Relaxed crystal structures

Sr2TaN3 (C2/c), relaxed in r2SCANh:
{"group": "C2/c", "cell": {"a": 6.007, "b": 11.266, "c": 12.579, "beta": 92.18}, "sites": [["Sr", "8f", 0.231, 0.1162, 0.4234], ["Sr", "8f", 0.2448, 0.2011, 0.8596], ["Ta", "8f", 0.235, 0.4983, 0.3366], ["N", "4e", 0, 0.5813, 0.25], ["N", "4e", 0, 1.0002, 0.25], ["N", "8f", 0.1722, 0.3375, 0.3743], ["N", "8f", 0.212, 0.0935, 0.0412]]}

Na4TaN3 (Ibca), relaxed in r2SCAN:
{"group": "Ibca", "cell": {"a": 5.573, "b": 10.953, "c": 15.357}, "sites": [["Ta", "8e", 0, 0.25, 0.0781], ["Na", "8e", 0, 0.25, 0.2817], ["Na", "8c", 0.8604, 0, 0.25], ["Na", "16f", 0.9758, 0.9473, 0.0806], ["N", "8d", 0.25, 0.3262, 0], ["N", "16f", 0.1356, 0.1278, 0.1535]]}
